Relaxed point defects in HgSiCu2Te4 (I-42m)

Each is one defect in a periodic cell, named by the atoms that it adds and removes. Nearby atoms may have rearranged, and its site needn't be the most stable one. Unless it was free, the lattice is the bulk crystal's, which may come from another functional.

One Cu vacancy (Cu31Hg16Si16Te64, charge -1), relaxed in r2SCAN+rVV10:
127
Lattice="0 -12.2318 -11.78 -12.2318 0 -11.78 12.2318 0 -11.78" pbc="T T T"
Cu -3.02 -12.188 -32.336
Te -1.255 -10.811 -31.116
Hg -2.965 -9.23 -29.565
Si -6.111 -12.228 -29.426
Si 6.098 -12.213 -29.439
Te -4.686 -10.803 -27.879
Te 1.396 -10.832 -27.866
Te -1.409 -7.508 -27.866
Cu -3.066 -12.228 -26.504
Cu 9.165 -12.221 -26.487
Cu -6.108 -9.175 -26.512
Cu -0.005 -9.172 -26.521
Cu 6.096 -9.17 -26.515
Te -7.768 -10.567 -25.158
Te -1.668 -10.561 -25.16
Te 4.438 -10.566 -25.159
Te -4.448 -7.778 -25.158
Te 1.66 -7.782 -25.162
Te -1.673 -4.443 -25.154
Hg 6.118 -12.216 -23.585
Hg 0.002 -6.111 -23.604
Hg -12.167 -12.125 -23.51
Si -9.179 -9.203 -23.526
Si -3.063 -9.176 -23.541
Si 3.054 -9.167 -23.543
Si -3.05 -3.042 -23.531
Si 3.049 -3.046 -23.544
Te -4.478 -10.581 -21.957
Te 1.643 -10.582 -21.963
Te 7.764 -10.581 -21.959
Te -7.775 -7.758 -21.96
Te -1.652 -7.762 -21.964
Te 4.466 -7.762 -21.96
Te -4.469 -4.461 -21.96
Te 1.642 -4.465 -21.965
Te -1.646 -1.623 -21.961
Te -10.636 -10.423 -21.875
Cu -9.233 -12.178 -20.663
Cu -3.061 -12.23 -20.612
Cu -6.13 -9.171 -20.604
Cu -0.003 -9.171 -20.609
Cu 6.118 -9.171 -20.605
Cu -9.226 -6.157 -20.557
Cu -3.061 -6.114 -20.609
Cu 3.055 -6.113 -20.612
Cu -6.121 -3.056 -20.602
Cu -0.003 -3.047 -20.612
Te -7.539 -10.829 -19.263
Te -1.397 -10.835 -19.26
Te 4.721 -10.838 -19.259
Te -10.99 -7.53 -19.335
Te -4.729 -7.504 -19.259
Te 1.391 -7.506 -19.26
Te 7.527 -7.511 -19.263
Te -7.522 -4.733 -19.269
Te -1.395 -4.717 -19.264
Te 4.725 -4.726 -19.262
Te -4.72 -1.38 -19.268
Te 1.39 -1.385 -19.259
Hg -9.276 -9.109 -17.787
Hg -3.062 -9.168 -17.696
Hg 3.06 -9.177 -17.695
Si -12.195 -6.101 -17.653
Si 6.124 -6.127 -17.657
Hg -3.064 -3.051 -17.701
Hg 3.047 -3.054 -17.719
Si -0.045 -0.006 -17.654
Si -0.001 -12.227 -17.646
Si -6.13 -6.115 -17.646
Si -0.008 -6.114 -17.647
Te -4.716 -10.819 -16.069
Te 1.402 -10.818 -16.061
Te -7.559 -7.541 -16.1
Te -1.412 -7.524 -16.061
Te 4.705 -7.522 -16.065
Te -4.714 -4.708 -16.069
Te 1.407 -4.71 -16.069
Te 7.519 -4.704 -16.074
Te -7.529 -1.404 -16.068
Te 4.704 -1.406 -16.074
Te -10.821 -4.677 -16.049
Te -1.421 -1.432 -16.05
Cu -0.003 -9.17 -14.699
Cu -9.174 -6.115 -14.725
Cu -3.061 -6.112 -14.71
Cu 3.055 -6.117 -14.71
Cu 9.175 -6.113 -14.728
Cu -6.118 -3.056 -14.72
Cu -0.003 -3.075 -14.704
Cu 6.113 -3.056 -14.723
Cu 12.225 -3.036 -14.703
Cu -9.18 0.001 -14.709
Cu 3.046 0.001 -14.732
Te -1.681 -10.559 -13.359
Te -4.477 -7.775 -13.383
Te 1.674 -7.779 -13.357
Te -7.787 -4.443 -13.371
Te 4.449 -4.444 -13.372
Te -4.454 -1.664 -13.37
Te 1.663 -1.666 -13.376
Te 7.776 -1.666 -13.373
Te -1.65 -4.476 -13.341
Te -10.592 -1.633 -13.341
Hg -6.11 -6.104 -11.813
Hg 6.111 -6.125 -11.803
Si -3.06 -3.063 -11.764
Si 3.042 -3.066 -11.752
Hg -6.128 -0.008 -11.81
Hg -0.005 -0.001 -11.823
Si -3.065 -9.136 -11.75
Hg -0.068 -6.216 -11.729
Te -4.459 -4.468 -10.171
Te 1.636 -4.485 -10.182
Te -7.792 -1.637 -10.171
Te -1.653 -1.647 -10.186
Te 4.461 -1.649 -10.182
Te -1.622 -7.909 -10.099
Cu -3.021 -6.156 -8.884
Cu -6.124 -3.053 -8.837
Cu -0.006 -3.063 -8.832
Cu 3.055 0.001 -8.829
Te -1.4 -4.724 -7.48
Te -4.734 -1.382 -7.484
Te 1.387 -1.392 -7.482
Hg -3.053 -3.052 -5.937
Hg 3.061 -3.062 -5.922
Te -1.419 -1.398 -4.285

Cu in place of one Hg atom (Cu33Hg15Si16Te64, charge -1), relaxed in r2SCAN+rVV10:
128
Lattice="0 -12.2318 -11.78 -12.2318 0 -11.78 12.2318 0 -11.78" pbc="T T T"
Te -1.388 -10.845 -31.054
Si 0 -12.228 -29.433
Te -4.715 -10.821 -27.852
Te 1.414 -10.814 -27.856
Te -1.409 -7.517 -27.852
Cu 3.06 -12.228 -26.503
Cu -6.119 -9.17 -26.495
Cu 0.002 -9.169 -26.504
Cu -3.06 -6.112 -26.495
Te -7.795 -10.56 -25.163
Te -1.665 -10.563 -25.157
Te 4.458 -10.565 -25.153
Te 1.663 -7.772 -25.152
Te -1.669 -4.435 -25.164
Te -4.453 -7.776 -25.148
Hg -6.147 -12.229 -23.602
Hg 0.004 -12.229 -23.6
Hg 6.156 -12.228 -23.603
Hg -6.113 -6.115 -23.557
Hg 0.008 -6.077 -23.6
Si -9.227 -9.225 -23.525
Si -3.058 -9.171 -23.539
Si 3.06 -9.17 -23.547
Si -3.004 -3.001 -23.527
Te -10.703 -10.7 -22.095
Te -1.531 -1.526 -22.094
Te -4.475 -10.585 -21.969
Te 1.648 -10.581 -21.963
Te 7.78 -10.58 -21.96
Te -7.795 -7.79 -21.964
Te -1.644 -7.755 -21.971
Te 4.47 -7.757 -21.976
Te -4.44 -4.437 -21.963
Te 1.648 -4.448 -21.959
Cu -9.221 -12.202 -20.662
Cu -12.207 -9.218 -20.661
Cu -0.039 -3.014 -20.655
Cu -3.02 -0.032 -20.658
Cu -3.061 -12.23 -20.615
Cu -6.126 -9.177 -20.614
Cu -0.001 -9.169 -20.612
Cu 6.12 -9.17 -20.623
Cu -3.055 -6.109 -20.616
Cu 3.058 -6.109 -20.626
Te -7.524 -10.846 -19.283
Te -1.395 -10.834 -19.269
Te 4.733 -10.838 -19.272
Te -10.847 -7.522 -19.282
Te -4.729 -7.502 -19.277
Te 1.391 -7.496 -19.27
Te 7.511 -7.505 -19.268
Te -7.506 -4.726 -19.277
Te -1.389 -4.709 -19.279
Te 4.724 -4.72 -19.269
Te -4.712 -1.386 -19.279
Te 1.384 -1.385 -19.274
Si -6.114 -12.215 -17.654
Si 0 -12.228 -17.653
Hg -9.163 -9.164 -17.724
Hg -3.063 -9.163 -17.707
Hg 3.051 -9.183 -17.71
Hg 9.188 -9.184 -17.714
Si -12.217 -6.113 -17.652
Si -6.117 -6.113 -17.654
Si -0.012 -6.113 -17.651
Si 6.117 -6.112 -17.654
Hg -3.065 -3.062 -17.717
Hg 3.052 -3.041 -17.718
Si -6.119 -0.011 -17.65
Te -4.691 -10.821 -16.062
Te 1.402 -10.82 -16.074
Te -7.526 -7.521 -16.07
Te -1.409 -7.538 -16.059
Te 4.706 -7.521 -16.073
Te -10.826 -4.687 -16.059
Te -4.713 -4.707 -16.069
Te 1.409 -4.708 -16.073
Te 7.527 -4.702 -16.077
Te -7.548 -1.401 -16.054
Te -1.415 -1.411 -16.074
Te 4.712 -1.405 -16.072
Cu -3.019 -12.196 -14.682
Cu -6.108 -9.171 -14.724
Cu -0.032 -9.211 -14.682
Cu -9.174 -6.105 -14.721
Cu -3.059 -6.121 -14.721
Cu 3.058 -6.115 -14.714
Cu -6.127 -3.055 -14.722
Cu -0.001 -3.058 -14.725
Cu 6.118 -3.057 -14.717
Cu -12.203 -3.016 -14.684
Cu -9.224 -0.023 -14.678
Cu -3.062 0.001 -14.722
Te -4.419 -7.809 -13.369
Te 1.667 -7.792 -13.383
Te -1.663 -4.453 -13.373
Te 4.455 -4.451 -13.367
Te -7.814 -4.415 -13.367
Te -4.458 -1.66 -13.373
Te 1.666 -1.664 -13.379
Te 7.796 -1.667 -13.386
Te -1.525 -10.704 -13.248
Te -10.711 -1.523 -13.25
Hg -6.114 -6.113 -11.866
Cu -0.001 -12.23 -11.786
Si -2.995 -9.234 -11.79
Hg 0 -6.146 -11.821
Si -3.059 -3.055 -11.768
Si 3.059 -3.055 -11.76
Si -9.241 -2.991 -11.79
Te -1.651 -7.777 -10.184
Te -4.473 -4.468 -10.195
Te 1.643 -4.47 -10.189
Te -7.783 -1.646 -10.185
Te -1.65 -1.645 -10.186
Te 4.473 -1.64 -10.192
Cu -3.059 -6.117 -8.846
Cu 3.053 -6.121 -8.835
Cu -6.122 -3.055 -8.845
Cu -0.001 -3.057 -8.833
Cu 6.12 -3.053 -8.834
Cu 3.061 0.001 -8.834
Te -1.389 -4.731 -7.493
Te -4.731 -1.389 -7.491
Te 1.396 -1.393 -7.487
Hg 3.07 -3.063 -5.923
Hg -3.039 -3.043 -5.931
Te -1.407 -1.401 -4.289
